Relaxed structures from a DFT study of the gas-phase reaction CH3C(O)OH + SiCl(OSiH3)3 → HCl + Si(OSiH3)3(OC(O)(CH3)); second reactant: a molecular model of a chloride, surface modeled: silica

They can include metastable forms and fragments. Learned potentials proposed many of the starting structures.

The reactants' complex (2 C, 1 Cl, 13 H, 5 O and 4 Si atoms, singlet), relaxed in ωB97X-D3(BJ):
25
pbc="F F F"
C 0.32 0.024 3.464
H 0.479 -1.034 3.7
H -0.512 0.434 4.054
H 1.224 0.599 3.718
C 0.046 0.186 1.994
O 0.178 -0.696 1.167
O -0.338 1.425 1.674
H -0.478 1.453 0.701
Si -1.07 -2.25 -1.111
H -2.125 -1.502 -0.384
H -1.708 -3.045 -2.191
H -0.333 -3.156 -0.205
O -0.031 -1.201 -1.847
Si 0.396 0.345 -1.797
Cl 0.558 0.998 -3.725
O 1.79 0.604 -1.048
Si 2.916 -0.219 -0.166
H 4.237 0.034 -0.793
H 2.935 0.315 1.217
H 2.63 -1.671 -0.166
O -0.764 1.266 -1.098
Si -2.265 1.685 -1.677
H -3.14 1.862 -0.496
H -2.776 0.596 -2.545
H -2.17 2.949 -2.443
